Relaxed structures: CaMgPH

In CaMgPH, every Mg atom was replaced by Ni, Cu or Cd. Each began in the structure of CaMgPH, and the atoms and the lattice relaxed within its symmetry.

CaMgPH (P63mc), relaxed in r2SCAN (VASP):
{"group": "P6_3mc", "cell": {"a": 4.192, "c": 9.804}, "sites": [["Ca", "2b", "1/3", "2/3", 0.9999], ["H", "2a", 0, 0, 0.0599], ["Mg", "2a", 0, 0, 0.2512], ["P", "2b", "1/3", "2/3", 0.3196]]}

CaMgPH (P63mc), relaxed in MS0 (VASP):
{"group": "P6_3mc", "cell": {"a": 4.199, "c": 9.846}, "sites": [["Ca", "2b", "1/3", "2/3", 0], ["H", "2a", 0, 0, 0.0607], ["Mg", "2a", 0, 0, 0.2515], ["P", "2b", "1/3", "2/3", 0.3184]]}

CaNiPH (P63mc), relaxed in PBEsol (VASP):
{"group": "P6_3mc", "cell": {"a": 3.735, "c": 9.589}, "sites": [["Ca", "2b", "1/3", "2/3", 0.9988], ["H", "2a", 0, 0, 0.0837], ["Ni", "2a", 0, 0, 0.248], ["P", "2b", "1/3", "2/3", 0.3002]]}

CaNiPH (P63mc), relaxed in MS0 (VASP):
{"group": "P6_3mc", "cell": {"a": 3.79, "c": 9.715}, "sites": [["Ca", "2b", "1/3", "2/3", 0.9985], ["H", "2a", 0, 0, 0.0852], ["Ni", "2a", 0, 0, 0.2472], ["P", "2b", "1/3", "2/3", 0.2999]]}

CaCuPH (P63mc), relaxed in PBEsol (VASP):
{"group": "P6_3mc", "cell": {"a": 3.811, "c": 9.662}, "sites": [["Ca", "2b", "1/3", "2/3", 0.002], ["Cu", "2a", 0, 0, 0.244], ["H", "2a", 0, 0, 0.0751], ["P", "2b", "1/3", "2/3", 0.3096]]}

CaCuPH (P63mc), relaxed in MS0 (VASP):
{"group": "P6_3mc", "cell": {"a": 3.835, "c": 9.896}, "sites": [["Ca", "2b", "1/3", "2/3", 0.0035], ["Cu", "2a", 0, 0, 0.2426], ["H", "2a", 0, 0, 0.076], ["P", "2b", "1/3", "2/3", 0.3087]]}

CaCdPH (P63mc), relaxed in r2SCAN (VASP):
{"group": "P6_3mc", "cell": {"a": 4.244, "c": 9.794}, "sites": [["Ca", "2b", "1/3", "2/3", 0.9998], ["Cd", "2a", 0, 0, 0.2465], ["H", "2a", 0, 0, 0.0567], ["P", "2b", "1/3", "2/3", 0.3277]]}

CaCdPH (P63mc), relaxed in MS0 (VASP):
{"group": "P6_3mc", "cell": {"a": 4.254, "c": 9.817}, "sites": [["Ca", "2b", "1/3", "2/3", 0.0004], ["Cd", "2a", 0, 0, 0.2468], ["H", "2a", 0, 0, 0.0575], ["P", "2b", "1/3", "2/3", 0.326]]}

CaCdPH (P63mc), held on the lattice of CaMgPH, relaxed in r2SCAN (VASP):
{"group": "P6_3mc", "cell": {"a": 4.193, "c": 9.803}, "sites": [["Ca", "2b", "1/3", "2/3", 0.9999], ["Cd", "2a", 0, 0, 0.2455], ["H", "2a", 0, 0, 0.0565], ["P", "2b", "1/3", "2/3", 0.3288]]}

CaCdPH (P63mc), held on the lattice of CaMgPH, relaxed in PBEsol (VASP):
{"group": "P6_3mc", "cell": {"a": 4.185, "c": 9.604}, "sites": [["Ca", "2b", "1/3", "2/3", 0.0011], ["Cd", "2a", 0, 0, 0.2459], ["H", "2a", 0, 0, 0.0537], ["P", "2b", "1/3", "2/3", 0.33]]}

CaCdPH (P63mc), held on the lattice of CaMgPH, relaxed in MS0 (VASP):
{"group": "P6_3mc", "cell": {"a": 4.199, "c": 9.846}, "sites": [["Ca", "2b", "1/3", "2/3", 0.0004], ["Cd", "2a", 0, 0, 0.2457], ["H", "2a", 0, 0, 0.0575], ["P", "2b", "1/3", "2/3", 0.3271]]}
